Relaxed structures: Fm-3m SrS(100) on F-43m InAs(110)

3 cells of SrS(100) on 2 of InAs(110), with [011] along [1-10]; the film is strained by +1.0% and −4.7% in the plane and +0.8% along its normal. The learned potential PET-MAD placed the film on the substrate, for up to three pairs of terminations. DFT then relaxed up to 6 Å on each side of the interface, with the rest of the substrate held and the rest of the film rigid, and the same atoms of each slab alone.

The interface (22 As, 22 In, 18 S and 18 Sr atoms), relaxed in r2SCAN+rVV10:
80
Lattice="4.3047 0 0 0 12.1754 0 0 0 53.76" pbc="T T F"
As 2.158 1.722 6.948
As 2.158 7.81 6.948
In 0.003 0.433 7.68
In 0.003 6.521 7.68
In 2.162 3.034 9.26
In 2.162 9.122 9.26
As 0.009 4.554 9.382
As 0.009 10.642 9.382
In 0.003 0.021 11.534
As 2.156 1.553 11.475
In 0.003 6.109 11.534
As 2.156 7.641 11.475
In 2.152 3.044 13.651
As 0 4.566 13.651
In 2.152 9.132 13.651
As 0 10.653 13.651
In 0 0 15.804
As 2.152 1.522 15.804
In 0 6.088 15.804
As 2.152 7.61 15.804
In 2.152 3.044 17.956
As 0 4.566 17.956
In 2.152 9.132 17.956
As 0 10.653 17.956
In 0 0 20.108
As 2.152 1.522 20.108
In 0 6.088 20.108
As 2.152 7.61 20.108
In 2.152 3.044 22.261
As 0 4.566 22.261
In 2.152 9.132 22.261
As 0 10.653 22.261
In 4.298 0.058 24.351
As 2.146 1.575 24.437
As 2.145 7.556 24.369
In 4.298 6.027 24.478
As 4.293 10.631 26.441
In 2.14 9.112 26.471
In 2.14 3.067 26.634
As 4.292 4.594 26.737
In 4.29 0.344 28.199
In 4.291 6.415 28.736
As 2.139 7.885 28.72
As 2.138 1.625 28.898
S 4.289 5.784 31.353
Sr 2.137 3.682 31.589
Sr 2.137 7.965 31.735
S 4.289 9.95 31.782
Sr 2.137 11.954 31.778
S 4.289 1.768 31.899
S 2.136 3.861 34.681
Sr 4.289 5.84 34.711
S 2.136 7.854 34.722
Sr 4.289 9.928 34.743
Sr 4.289 1.801 34.77
S 2.136 11.94 34.79
S 4.289 1.798 37.761
Sr 2.137 3.827 37.761
S 4.289 5.857 37.761
Sr 2.137 7.886 37.761
S 4.289 9.915 37.761
Sr 2.137 11.944 37.761
Sr 4.289 1.798 40.796
S 2.137 3.827 40.796
Sr 4.289 5.857 40.796
S 2.137 7.886 40.796
Sr 4.289 9.915 40.796
S 2.137 11.944 40.796
S 4.293 1.804 43.814
Sr 2.141 3.831 43.832
S 4.293 5.862 43.814
Sr 2.141 7.89 43.832
S 4.293 9.921 43.814
Sr 2.141 11.948 43.832
Sr 4.293 1.802 46.791
S 2.14 3.832 46.836
Sr 4.293 5.86 46.791
S 2.14 7.89 46.836
Sr 4.293 9.918 46.791
S 2.14 11.949 46.836

The strained slab of Fm-3m SrS(100) alone (18 S and 18 Sr atoms), relaxed in r2SCAN+rVV10:
36
Lattice="4.3047 0 0 0 12.1754 0 0 0 28.8" pbc="T T F"
S 4.291 1.813 6.843
S 4.291 5.872 6.843
S 4.291 9.93 6.843
Sr 2.139 3.842 6.888
Sr 2.139 7.9 6.888
Sr 2.139 11.959 6.888
Sr 4.289 1.812 9.846
Sr 4.289 5.871 9.846
Sr 4.289 9.929 9.846
S 2.136 3.843 9.864
S 2.136 7.901 9.864
S 2.136 11.96 9.864
S 4.288 1.81 12.882
Sr 2.136 3.84 12.882
S 4.288 5.869 12.882
Sr 2.136 7.898 12.882
S 4.288 9.927 12.882
Sr 2.136 11.957 12.882
Sr 4.288 1.81 15.917
S 2.136 3.84 15.917
Sr 4.288 5.869 15.917
S 2.136 7.898 15.917
Sr 4.288 9.927 15.917
S 2.136 11.957 15.917
S 4.292 1.816 18.935
S 4.292 5.874 18.935
S 4.292 9.933 18.935
Sr 2.14 3.843 18.953
Sr 2.14 7.902 18.953
Sr 2.14 11.96 18.953
Sr 4.292 1.814 21.913
Sr 4.292 5.872 21.913
Sr 4.292 9.931 21.913
S 2.139 3.844 21.957
S 2.139 7.902 21.957
S 2.139 11.961 21.957
